Relaxed point defects in Ti3SnO8 (Immm)

Each is one defect in a periodic cell, named by the atoms that it adds and removes. Nearby atoms may have rearranged, and its site needn't be the most stable one. Unless it was free, the lattice is the bulk crystal's, which may come from another functional.

N in place of one O atom (NO63Sn8Ti24, charge +1), loosely relaxed in r2SCAN:
96
Lattice="6.0316 6.5645 -6.5685 6.0316 6.5645 6.5685 6.0316 -6.5645 -6.5685" pbc="T T T"
O 10.48 1.947 -9.888
O 13.697 2.03 -9.777
Ti 9.029 3.23 -9.795
Sn 12.058 3.273 -9.834
Ti 10.369 -0.018 -9.677
O 8.979 -0.009 -8.546
O 9.058 3.231 -7.847
O 12.054 3.277 -7.806
O 15.099 3.32 -7.815
O 7.492 5.167 -6.654
Ti 7.525 -3.311 -6.564
O 10.614 -1.31 -6.641
O 7.457 1.281 -6.558
O 10.623 1.288 -6.608
Ti 10.558 3.294 -6.57
Ti 13.583 3.3 -6.552
O 10.619 5.243 -6.59
O 13.499 5.245 -6.554
Sn 9.045 6.543 -6.556
O 7.464 -1.329 -6.513
Sn 9.035 -0.01 -6.512
Ti 7.565 3.192 -6.501
Sn 15.063 6.56 -6.532
Ti 12.055 0.018 -6.425
O 16.621 5.227 -6.443
O 5.979 -3.252 -5.293
O 9.089 -3.226 -5.272
O 6.038 3.26 -5.315
O 9.053 3.256 -5.302
O 12.057 3.267 -5.316
O 6.704 7.156 -5.078
O 12.046 -0.003 -4.576
O 12.054 6.557 -4.563
O 6.019 -0.006 -4.541
O 9.047 0.001 -4.502
O 9.151 6.518 -4.52
O 15.063 6.573 -4.492
O 7.596 4.629 -3.365
Ti 13.472 6.515 -3.359
Ti 9.039 -3.147 -3.291
O 4.441 -1.971 -3.255
O 7.59 -1.945 -3.273
Ti 4.556 -0.047 -3.33
Ti 7.508 0.08 -3.287
O 13.623 1.947 -3.31
O 4.453 1.964 -3.274
O 7.597 1.974 -3.278
O 10.481 1.971 -3.282
Sn 6.022 3.304 -3.278
Sn 12.064 3.275 -3.267
O 4.431 4.604 -3.319
O 10.497 4.589 -3.252
O 13.638 4.589 -3.273
Ti 10.558 6.648 -3.299
Ti 7.618 6.672 -3.28
O 10.49 8.544 -3.269
O 13.625 8.522 -3.28
Ti 10.508 0.073 -3.248
Ti 9.044 3.398 -3.232
O 6.029 6.562 -2.305
O 2.986 0.029 -2.035
O 6.025 0.004 -2.015
O 9.045 -0.007 -2.02
O 12.08 6.547 -2.006
O 9.058 6.58 -2.049
O 6.03 3.283 -1.25
O 9.015 3.287 -1.285
O 2.953 3.178 -1.238
O 12.089 3.231 -1.227
O 12.032 9.841 -1.237
Ti 12.054 12.914 -0.193
Ti 6.02 0.026 -0.072
Ti 12.041 6.461 -0.063
O 4.606 1.304 -0.002
O 7.457 1.305 0.005
O 10.601 1.279 -0.032
Ti 4.505 3.292 0.018
Ti 7.536 3.297 -0.009
O 10.608 5.237 -0.031
O 7.45 5.253 -0.035
Sn 9.031 6.543 -0.013
O 10.611 7.846 0.007
O 7.453 7.858 -0.049
Ti 10.555 9.756 -0.038
Ti 10.536 3.172 0.065
N 1.326 1.222 0.384
O 6.016 3.293 1.245
O 9.035 3.269 1.261
O 9.012 9.788 1.286
O 9.053 6.552 2.026
Ti 9.047 9.777 3.244
Sn 6.029 3.287 3.286
O 4.48 4.626 3.312
O 7.608 4.593 3.279
Ti 7.596 6.536 3.283
O 6.052 6.583 4.511

N in place of one O atom (NO63Sn8Ti24, charge +3), loosely relaxed in r2SCAN:
96
Lattice="6.0316 6.5645 -6.5685 6.0316 6.5645 6.5685 6.0316 -6.5645 -6.5685" pbc="T T T"
O 13.63 1.947 -9.893
O 10.506 2.018 -9.91
Ti 10.448 0.157 -9.754
Ti 9.009 3.271 -9.72
O 12.053 0.024 -8.739
O 9.009 -0.062 -8.584
O 9.07 -3.219 -7.878
O 9.064 3.319 -7.845
O 12.08 3.302 -7.821
O 15.141 3.354 -7.814
Ti 13.594 3.351 -6.651
Ti 7.562 -3.223 -6.62
O 7.479 -1.295 -6.56
O 10.636 -1.284 -6.574
O 7.471 1.314 -6.624
O 10.633 1.326 -6.627
O 10.641 5.262 -6.556
Sn 9.063 0.025 -6.549
Ti 12.076 0.08 -6.523
Ti 7.563 3.309 -6.479
Ti 10.578 3.328 -6.498
O 7.446 5.278 -6.529
O 13.526 5.281 -6.55
Sn 9.062 6.55 -6.537
O 16.734 5.315 -5.973
O 6.064 -3.258 -5.328
O 9.035 -3.271 -5.325
O 6.083 3.167 -5.317
O 9.053 3.277 -5.314
O 12.083 3.278 -5.328
N 5.202 5.605 -4.685
O 12.061 6.587 -4.557
O 6.049 0.026 -4.531
O 9.026 0.017 -4.525
O 9.03 6.56 -4.499
O 14.95 6.687 -4.492
O 4.655 4.718 -3.686
Ti 10.62 6.577 -3.362
Sn 6.057 -3.249 -3.286
O 7.634 -1.955 -3.266
O 4.466 -1.944 -3.284
Ti 7.469 -0.008 -3.316
Ti 10.466 0.006 -3.306
O 4.454 2.017 -3.259
O 10.498 1.963 -3.298
O 13.619 1.955 -3.273
Sn 6.097 3.211 -3.283
Sn 12.044 3.299 -3.291
O 7.624 4.588 -3.28
O 10.482 4.61 -3.293
O 13.645 4.59 -3.301
Ti 13.543 6.514 -3.283
O 10.472 8.528 -3.278
Sn 12.038 9.849 -3.269
Ti 4.521 -0.049 -3.216
O 7.665 1.931 -3.223
O 13.623 8.56 -3.201
Ti 9.07 3.289 -3.144
Ti 7.684 6.545 -3.109
O 3.001 0.009 -2.028
O 6.024 0.007 -2.002
O 9.144 -0.047 -1.977
O 9.093 6.56 -1.994
O 12.017 6.552 -2.001
O 6.006 3.326 -1.269
O 9.098 3.281 -1.253
O 12.071 3.268 -1.248
O 11.999 9.957 -1.225
Ti 12.147 0.109 -0.26
Ti 4.529 3.342 -0.092
Ti 12.098 6.56 -0.058
O 7.494 7.878 -0.056
Ti 6.03 0.073 -0.026
O 1.441 1.314 0.039
O 4.586 1.322 0.008
O 7.448 1.352 -0.043
O 7.466 5.264 -0.046
O 10.632 5.254 0.036
Sn 9.047 6.54 0.041
O 10.615 7.856 0.008
Ti 10.563 9.71 -0.025
Sn 9.023 0.082 0.054
O 10.68 1.275 0.076
Ti 7.543 3.332 0.101
Ti 10.565 3.32 0.069
O 6.047 3.289 1.25
O 9.038 3.293 1.269
O 9.034 9.795 1.277
O 6.061 6.589 1.98
O 9.052 6.589 2.053
Ti 3.021 3.285 3.157
O 4.451 4.602 3.216
Ti 7.551 6.498 3.191
Ti 8.973 9.701 3.169
O 7.596 4.607 3.269
O 6.023 6.537 4.522

N in place of one O atom (NO63Sn8Ti24, atomic moments summing to 0.7 μB), loosely relaxed in r2SCAN:
96
Lattice="6.0316 6.5645 -6.5685 6.0316 6.5645 6.5685 6.0316 -6.5645 -6.5685" pbc="T T T"
Ti 12.069 0.018 -13.105
O 12.048 -0.004 -11.124
Ti 10.534 -0.012 -9.859
O 13.646 1.944 -9.876
O 10.478 1.963 -9.864
Ti 9.047 3.282 -9.851
Sn 12.06 3.262 -9.866
O 9.048 -0.009 -8.606
O 12.018 -0.007 -8.561
O 9.045 3.276 -7.849
O 12.071 3.256 -7.829
Ti 7.552 -3.267 -6.584
O 7.474 -1.323 -6.557
O 10.62 -1.325 -6.559
Sn 9.048 -0.007 -6.566
Ti 12.06 0.006 -6.559
O 7.474 1.309 -6.556
O 10.62 1.31 -6.56
Ti 7.546 3.287 -6.572
Ti 10.539 3.279 -6.569
Ti 13.569 3.287 -6.588
O 7.451 5.239 -6.602
O 10.642 5.239 -6.603
O 13.507 5.241 -6.578
O 16.65 5.24 -6.579
Ti 12.057 6.57 -6.531
O 6.028 -3.297 -5.332
O 6.03 3.28 -5.332
O 9.048 3.295 -5.314
O 12.062 3.28 -5.333
O 12.081 6.56 -4.556
O 6.034 -0.003 -4.549
O 9.046 -0.01 -4.53
N 9.046 6.554 -4.545
O 15.084 6.555 -4.538
Ti 9.044 -3.226 -3.295
O 4.458 -1.979 -3.29
O 7.603 -1.985 -3.295
Ti 4.548 -0.011 -3.28
Ti 7.524 0.025 -3.29
Ti 10.564 0.026 -3.278
O 4.456 1.963 -3.291
O 7.609 1.972 -3.297
O 10.486 1.972 -3.297
O 13.636 1.964 -3.293
Sn 6.03 3.284 -3.296
Ti 9.045 3.302 -3.263
Sn 12.063 3.287 -3.296
O 4.451 4.585 -3.297
O 7.617 4.605 -3.306
O 10.475 4.607 -3.304
O 13.645 4.587 -3.299
Ti 13.556 6.553 -3.291
O 10.475 8.507 -3.306
O 13.648 8.525 -3.298
Sn 12.063 9.824 -3.299
Ti 7.486 6.586 -3.218
Ti 10.558 6.585 -3.216
O 3.012 -0.008 -2.051
O 6.04 -0.002 -2.026
O 9.05 -0.009 -2.047
O 12.053 -0.002 -2.026
O 9.042 6.558 -2.007
O 12.118 6.559 -1.989
O 3.014 3.278 -1.281
O 6.036 3.287 -1.26
O 9.047 3.284 -1.288
O 12.055 3.29 -1.26
O 9.046 9.839 -1.287
O 12.056 9.818 -1.261
Sn 3.014 -0.01 -0.046
Sn 9.047 -0.007 -0.012
O 1.422 1.31 -0.029
O 4.608 1.309 -0.029
O 7.475 1.308 -0.011
O 10.62 1.307 -0.011
Ti 4.511 3.287 -0.029
Ti 7.543 3.279 0.009
Ti 10.552 3.286 -0.004
O 7.464 5.245 0
O 10.628 5.247 -0.001
Sn 9.046 6.555 0.029
Ti 12.062 6.584 -0.006
O 7.466 7.867 0.002
O 10.627 7.866 -0.001
Ti 10.547 9.863 -0.018
O 6.032 3.267 1.235
O 3.014 3.269 1.257
O 9.046 3.285 1.257
O 9.049 9.834 1.257
O 6.027 6.56 2.012
O 9.046 6.554 2.048
O 4.457 4.578 3.274
O 7.601 4.585 3.278
Ti 7.519 6.552 3.287
Ti 9.046 9.827 3.25

N in place of one O atom (NO63Sn8Ti24, charge +2, atomic moments summing to 0.7 μB), loosely relaxed in r2SCAN:
96
Lattice="6.0316 6.5645 -6.5685 6.0316 6.5645 6.5685 6.0316 -6.5645 -6.5685" pbc="T T T"
O 10.497 1.954 -9.903
O 13.687 2.021 -9.797
Ti 9.047 3.272 -9.839
Sn 12.068 3.294 -9.826
Ti 10.373 0.006 -9.68
O 12.058 0.003 -8.841
O 8.984 0.007 -8.553
O 9.053 3.253 -7.856
O 12.07 3.261 -7.804
O 10.612 -1.315 -6.633
O 7.469 1.293 -6.555
O 10.635 1.293 -6.615
Ti 7.5 3.215 -6.563
Ti 10.512 3.254 -6.577
O 7.478 5.227 -6.629
O 10.669 5.211 -6.599
O 13.494 5.249 -6.564
Sn 9.089 6.457 -6.571
Ti 7.524 -3.152 -6.522
O 7.482 -1.304 -6.545
Sn 9.053 0.012 -6.519
Ti 13.526 3.276 -6.537
O 16.591 5.213 -6.496
Sn 15.042 6.575 -6.546
O 6.017 -3.261 -5.298
O 9.059 -3.25 -5.289
O 6.035 3.274 -5.325
O 9.057 3.278 -5.31
O 12.063 3.258 -5.314
N 6.722 7.088 -5.106
O 12.053 -0.007 -4.586
O 12.059 6.563 -4.57
O 6.029 0 -4.547
O 9.049 0.005 -4.516
O 9.15 6.527 -4.543
O 15.07 6.572 -4.505
O 7.605 4.639 -3.356
Ti 13.477 6.552 -3.372
O 4.45 -1.956 -3.257
O 7.608 -1.94 -3.272
Ti 4.575 0.002 -3.348
Ti 7.521 0.042 -3.283
Ti 10.514 0.043 -3.281
O 4.458 1.975 -3.277
O 7.611 1.981 -3.284
O 10.484 1.973 -3.3
O 13.644 1.964 -3.332
Ti 3.016 3.26 -3.253
Sn 6.034 3.305 -3.285
Ti 9.045 3.339 -3.289
Sn 12.068 3.275 -3.262
O 4.446 4.618 -3.324
O 13.643 4.6 -3.273
Ti 10.556 6.6 -3.319
O 10.495 8.543 -3.279
O 13.642 8.529 -3.294
Ti 9.063 -3.212 -3.25
O 10.504 4.593 -3.246
Ti 7.615 6.639 -3.219
O 12.093 0.052 -2.081
O 2.972 0.044 -2.018
O 6.035 0.017 -2.019
O 9.058 0.007 -2.027
O 9.092 6.585 -2.039
O 12.092 6.569 -2.006
O 6.023 3.272 -1.253
O 9.046 3.274 -1.279
O 9.069 9.86 -1.259
O 2.953 3.206 -1.249
O 12.121 3.195 -1.216
O 12.052 9.851 -1.239
Ti 6.027 0.006 -0.08
Ti 12.025 6.551 -0.092
O 4.567 1.283 -0.006
O 7.451 1.311 0.004
O 10.626 1.261 -0.012
Ti 10.525 3.206 0.02
Ti 4.5 3.266 0.022
Ti 7.53 3.28 -0.028
O 7.455 5.241 -0.049
O 10.638 5.231 -0.032
Sn 9.036 6.52 -0.004
O 7.468 7.844 -0.045
O 10.614 7.844 0.004
Ti 10.475 9.768 0.016
Ti 6.036 6.557 0.136
O 1.337 1.18 0.45
O 6.017 3.283 1.235
O 9.053 3.274 1.25
O 9.036 9.801 1.274
O 9.069 6.556 2.026
Sn 6.038 3.289 3.283
O 4.482 4.627 3.296
O 7.617 4.602 3.263
Ti 7.605 6.565 3.282
Ti 5.929 6.344 6.335

N in place of one O atom (NO167Sn21Ti63, charge -1), loosely relaxed in r2SCAN:
252
Lattice="-6.0316 0 -13.1369 0 13.129 6.5685 15.0789 -3.2823 -3.2842" pbc="T T T"
Ti 9.048 -3.273 -16.396
O 1.448 -1.306 -13.141
O 4.593 -1.304 -13.134
O 7.467 -1.303 -13.135
Sn -3.015 0.007 -13.147
Ti 0.001 0.005 -13.109
Sn 3.02 0.011 -13.126
Ti 6.034 -0.001 -13.127
Sn 9.044 0.015 -13.127
O 1.446 1.323 -13.14
O 4.596 1.323 -13.132
O 7.468 1.324 -13.133
O 0.003 3.29 -11.885
O 3.018 3.291 -11.864
O 6.033 3.294 -11.886
O 9.046 3.292 -11.863
N -3.016 0.008 -11.11
O 0.013 0.007 -11.128
O 3.023 0.009 -11.091
O 6.031 0.006 -11.116
O 9.04 0.012 -11.088
O 6.029 6.569 -11.121
O 9.041 6.56 -11.099
O 10.483 -1.96 -9.851
Ti -4.449 0.011 -9.918
Ti -1.584 0.013 -9.916
Ti 4.511 0.006 -9.853
O 1.581 1.982 -9.85
Ti 4.531 6.568 -9.85
Ti 7.534 6.578 -9.855
O 4.452 8.538 -9.854
O 7.602 8.538 -9.858
Sn 12.061 -3.274 -9.846
O 7.599 -1.96 -9.831
Ti 1.471 0.006 -9.824
Ti 7.523 0.003 -9.842
Ti 10.559 0.006 -9.848
O -4.467 1.997 -9.828
O -1.562 1.998 -9.828
O 4.456 1.981 -9.848
O 7.607 1.978 -9.846
O 10.484 1.978 -9.85
Ti -3.015 3.273 -9.841
Sn 0.005 3.3 -9.844
Ti 3.015 3.283 -9.849
Sn 6.033 3.292 -9.848
Ti 9.046 3.293 -9.847
O -4.452 4.608 -9.85
O -1.579 4.608 -9.849
O 1.581 4.607 -9.847
O 4.455 4.602 -9.847
O 7.608 4.602 -9.846
Ti -4.531 6.57 -9.849
Ti -1.502 6.569 -9.848
Ti 1.501 6.575 -9.849
O -3.016 0.006 -8.59
O 0.057 0.007 -8.552
O 3.02 0.007 -8.597
O 6.026 0.012 -8.576
O 9.047 0.009 -8.599
O -3.016 6.576 -8.602
O 0.001 6.573 -8.579
O 3.015 6.574 -8.602
O 6.028 6.571 -8.582
O 9.046 6.573 -8.606
O -3.016 3.295 -7.829
O 0.005 3.295 -7.803
O 3.016 3.289 -7.831
O 6.03 3.287 -7.809
O 9.045 3.287 -7.834
O -3.015 9.848 -7.838
O 0.008 9.842 -7.817
O 3.017 9.851 -7.84
O 6.023 9.852 -7.813
O 9.034 9.853 -7.844
O 4.594 -1.307 -6.562
O 7.47 -1.305 -6.566
O 10.626 -1.304 -6.564
Ti 0 0.007 -6.615
Sn 3.017 0.007 -6.56
Ti 6.031 0.007 -6.569
Sn 9.049 0.006 -6.562
Ti 12.065 0.014 -6.564
O -1.439 1.322 -6.566
O 4.593 1.322 -6.561
O 7.471 1.319 -6.563
O 10.624 1.319 -6.564
Ti -1.515 3.288 -6.561
Ti 1.516 3.285 -6.559
Ti 4.515 3.29 -6.562
Ti 7.547 3.287 -6.565
Ti 10.549 3.297 -6.563
O 10.624 5.247 -6.569
O -1.439 5.26 -6.565
O 1.439 5.258 -6.562
O 4.593 5.258 -6.565
O 7.465 5.254 -6.567
Sn -3.017 6.571 -6.565
Ti 0 6.573 -6.565
Sn 3.014 6.568 -6.564
Ti 6.03 6.58 -6.569
Sn 9.044 6.558 -6.565
O -4.593 7.884 -6.562
O -1.439 7.883 -6.563
O 1.44 7.882 -6.562
O 4.59 7.879 -6.565
O 7.467 7.877 -6.57
Ti -4.518 9.862 -6.565
Ti -1.512 9.859 -6.567
Ti 1.518 9.859 -6.57
Ti 4.53 9.855 -6.576
O -4.612 11.816 -6.604
O -1.418 11.816 -6.605
O 1.445 1.324 -6.545
O 10.611 7.86 -6.548
Ti 7.573 9.85 -6.544
O -3.017 3.29 -5.294
O -0.001 3.291 -5.314
O 3.019 3.294 -5.29
O 6.032 3.288 -5.317
O 9.045 3.289 -5.294
O 12.064 3.285 -5.317
O -3.015 9.867 -5.301
O 0.001 9.856 -5.322
O 3.017 9.852 -5.299
O 6.024 9.851 -5.319
O 8.986 9.851 -5.269
O 6.034 0.008 -4.552
O 0.003 6.569 -4.551
O 0 0.009 -4.548
O 3.02 0.008 -4.525
O 9.051 0.008 -4.526
O 12.063 0.012 -4.549
O -3.016 6.566 -4.527
O 3.015 6.568 -4.526
O 6.03 6.57 -4.55
O 9.041 6.565 -4.524
O 12.063 6.564 -4.549
O 10.484 -1.961 -3.283
O 13.634 -1.961 -3.288
Ti -1.491 0.01 -3.28
Ti 1.489 0.009 -3.292
Ti 4.536 0.006 -3.276
Ti 7.531 0.005 -3.272
Ti 10.562 0.008 -3.279
Ti 13.564 0.004 -3.279
O -1.579 1.979 -3.28
O 1.577 1.98 -3.277
O 4.457 1.978 -3.277
O 7.611 1.978 -3.279
O 10.486 1.979 -3.278
O 13.64 1.978 -3.275
Sn -0.002 3.291 -3.276
Ti 3.018 3.288 -3.276
Sn 6.033 3.29 -3.28
Ti 9.048 3.291 -3.278
Sn 12.064 3.29 -3.279
O -1.577 4.603 -3.281
O 1.577 4.601 -3.278
O 4.456 4.602 -3.279
O 7.609 4.601 -3.279
O 10.487 4.602 -3.281
Ti -1.501 6.584 -3.283
Ti 1.499 6.568 -3.279
Ti 4.53 6.573 -3.281
Ti 7.53 6.575 -3.279
Ti 10.56 6.575 -3.283
O -1.578 8.531 -3.284
O 1.577 8.536 -3.282
O 4.452 8.537 -3.279
O 7.6 8.534 -3.262
O 10.484 8.539 -3.283
Sn 0.001 9.845 -3.28
Sn 6.028 9.85 -3.283
Ti -3.018 9.88 -3.276
Ti 3.012 9.857 -3.289
Ti 9.043 9.854 -3.337
O -1.568 11.145 -3.262
O 1.579 11.161 -3.283
O 4.453 11.163 -3.279
O -0.005 0.008 -2.02
O 3.017 0.008 -2.037
O 6.039 0.006 -2.022
O 9.05 0.007 -2.031
O 12.061 0.007 -2.01
O 0.001 6.569 -2.009
O 3.015 6.567 -2.033
O 6.027 6.564 -2.009
O 9.048 6.568 -2.034
O 12.062 6.573 -2.013
O 3.017 3.296 -1.263
O 9.05 3.293 -1.265
O 3.018 9.852 -1.266
O 9.048 9.854 -1.264
O -0.006 3.3 -1.241
O 6.038 3.301 -1.242
O 12.064 3.292 -1.242
O 0.005 9.849 -1.24
O 6.03 9.852 -1.245
O 12.062 9.853 -1.247
O 1.42 1.327 -0.033
O 4.615 1.327 -0.034
Ti 1.514 3.283 0.008
Ti 4.52 3.284 0.005
Ti 7.547 3.284 0.005
Ti 10.549 3.288 0.003
Ti 13.578 3.292 0.005
O 1.439 5.256 0.008
O 4.591 5.257 0.009
O 7.471 5.259 0.007
O 10.625 5.259 0.002
O 13.499 5.259 0
Ti 0.001 6.569 0.005
Sn 3.014 6.57 0.005
Ti 6.031 6.568 0.004
Sn 9.047 6.571 0.004
Ti 12.061 6.577 -0.001
O -1.438 7.884 0.003
O 1.439 7.882 0.005
O 4.593 7.881 0.003
O 7.469 7.883 0.002
O 10.622 7.883 0.002
O 13.501 7.883 0.002
Ti -1.513 9.856 0.002
Ti 1.52 9.858 0.002
Ti 4.522 9.853 0.004
Ti 7.558 9.854 -0.011
Ti 10.548 9.858 -0.008
O -1.44 11.821 0.001
O 1.445 11.818 0.022
O -0.001 9.851 1.249
O 6.034 9.852 1.247
O 12.061 9.853 1.248
O 0 3.287 1.253
O 3.016 3.273 1.273
O 3.02 9.849 1.273
O 9.047 9.854 1.271
O 0 6.574 2.02
O 3.015 6.574 2.042
O 6.032 6.572 2.019
O 9.047 6.57 2.041
O 1.576 8.541 3.286
O 4.454 8.54 3.286
O 7.609 8.54 3.283
Sn -0.001 9.853 3.285
Ti 3.015 9.856 3.288
Sn 6.031 9.852 3.282
Ti 9.049 9.854 3.283
Sn 12.06 9.853 3.286
O 1.577 11.165 3.287
O 4.456 11.165 3.289
O 7.61 11.165 3.284

One O vacancy (O63Sn8Ti24), relaxed in r2SCAN:
95
Lattice="6.0316 6.5645 -6.5685 0 0 13.1369 0 -13.129 13.1369" pbc="T T T"
O 4.449 4.591 -3.305
O 1.436 1.306 0.031
O 4.595 1.306 0.031
Ti 4.488 3.269 -0.016
Sn 3.016 0 0.763
O 3.016 3.251 1.254
O 0.01 0 2.06
O 6.022 0 2.06
Ti 3.016 -3.275 3.341
O 1.578 -1.941 3.265
O 4.454 -1.941 3.265
O 4.454 1.941 3.265
Ti 3.016 3.275 3.341
O 4.449 4.586 3.27
Ti 1.335 0 3.473
Ti 4.697 0 3.473
O 3.016 0 4.444
O 0.002 -3.286 5.309
O 3.016 -3.277 5.278
O 6.03 -3.286 5.309
O 3.016 3.277 5.278
O 6.03 3.286 5.309
O 1.441 -1.302 6.542
O 4.591 -1.302 6.542
O 1.441 1.302 6.542
O 4.591 1.302 6.542
O 1.448 -5.252 6.567
O 4.584 -5.252 6.567
Ti 1.486 -3.307 6.567
Ti 4.546 -3.307 6.567
Sn 3.016 0 6.553
Ti 4.546 3.307 6.567
O 0.012 -3.269 7.805
O 3.016 -3.266 7.828
O 6.02 -3.269 7.805
O 3.016 3.266 7.828
O 6.02 3.269 7.805
O 3.016 -6.564 8.575
O 3.016 0 8.618
O 1.583 -8.538 9.832
Ti 1.531 -6.564 9.784
Ti 4.501 -6.564 9.784
O 1.583 -4.591 9.832
O 4.449 -4.591 9.832
Sn 0 -3.285 9.839
Ti 3.016 -3.277 9.795
Ti 3.016 3.277 9.795
O 1.574 -1.97 9.863
O 4.458 -1.97 9.863
O 4.458 1.97 9.863
Ti 1.588 0 9.954
Ti 4.444 0 9.954
O 3.016 -6.564 11.068
O 3.016 0 11.112
O 0.07 -6.564 11.15
O 5.962 -6.564 11.15
O 3.016 -9.836 11.863
O 3.016 -3.293 11.863
Ti 1.544 -9.86 13.121
O 1.441 -7.88 13.148
O 4.591 -7.88 13.148
Sn 3.016 -6.564 13.094
O 1.441 -5.249 13.148
O 4.591 -5.249 13.148
Ti 1.544 -3.269 13.121
Ti 4.488 -3.269 13.121
Ti 0.071 0 13.054
Ti 5.961 0 13.054
O 1.436 -1.306 13.168
O 4.595 -1.306 13.168
Ti 0.005 -6.564 13.291
Ti 6.027 -6.564 13.291
O 3.016 -3.251 14.391
O 0.01 -6.564 15.166
O 3.016 -6.564 15.161
O 6.022 -6.564 15.166
O 1.578 -11.188 16.402
Sn 0 -9.849 16.407
O 1.583 -8.543 16.406
Ti 1.515 -6.564 16.398
Ti 4.517 -6.564 16.398
O 1.583 -4.586 16.406
O 4.449 -4.586 16.406
Sn 0 -3.28 16.407
O 3.016 -6.564 17.637
O 0.016 -6.564 17.691
O 6.016 -6.564 17.691
O 0.002 -9.843 18.446
Ti 1.486 -9.822 19.704
O 1.448 -7.877 19.704
O 4.584 -7.877 19.704
Sn 3.016 -6.564 19.667
O 0.012 -9.86 20.942
O 1.574 -11.159 23
Sn 0 -9.844 22.976
